Relaxed crystal structures

Ba2PdBi (Fm-3m), relaxed in r2SCAN+rVV10:
{"group": "Fm-3m", "cell": {"a": 8.175}, "sites": [["Pd", "4a", 0, 0, 0], ["Bi", "4b", 0.5, 0.5, 0.5], ["Ba", "8c", 0.25, 0.25, 0.25]]}

PdPb2 (Fm-3m), relaxed in r2SCAN+rVV10:
{"group": "Fm-3m", "cell": {"a": 6.702}, "sites": [["Pd", "4a", 0, 0, 0], ["Pb", "8c", 0.25, 0.25, 0.25]]}

PdTl2 (Fm-3m), relaxed in r2SCAN+rVV10:
{"group": "Fm-3m", "cell": {"a": 6.597}, "sites": [["Pd", "4a", 0, 0, 0], ["Tl", "8c", 0.25, 0.25, 0.25]]}

PdBi2 (Fm-3m), relaxed in r2SCAN+rVV10:
{"group": "Fm-3m", "cell": {"a": 6.77}, "sites": [["Pd", "4a", 0, 0, 0], ["Bi", "8c", 0.25, 0.25, 0.25]]}

Ba2PdAg (Fm-3m), relaxed in r2SCAN+rVV10:
{"group": "Fm-3m", "cell": {"a": 7.841}, "sites": [["Pd", "4a", 0, 0, 0], ["Ag", "4b", 0.5, 0.5, 0.5], ["Ba", "8c", 0.25, 0.25, 0.25]]}

Ba2PdTl (Fm-3m), relaxed in r2SCAN:
{"group": "Fm-3m", "cell": {"a": 8.152}, "sites": [["Pd", "4a", 0, 0, 0], ["Tl", "4b", 0.5, 0.5, 0.5], ["Ba", "8c", 0.25, 0.25, 0.25]]}

Pd3H4 (Fm-3m), relaxed in r2SCAN+rVV10:
{"group": "Fm-3m", "cell": {"a": 8.217}, "sites": [["Pd", "24d", 0, 0.25, 0.25], ["H", "32f", 0.132, 0.132, 0.132]]}

Ra2PdAg (Fm-3m), relaxed in r2SCAN+rVV10:
{"group": "Fm-3m", "cell": {"a": 8.059}, "sites": [["Pd", "4a", 0, 0, 0], ["Ag", "4b", 0.5, 0.5, 0.5], ["Ra", "8c", 0.25, 0.25, 0.25]]}

Ba2Pd (Fm-3m), relaxed in r2SCAN+rVV10:
{"group": "Fm-3m", "cell": {"a": 7.69}, "sites": [["Pd", "4a", 0, 0, 0], ["Ba", "8c", 0.25, 0.25, 0.25]]}
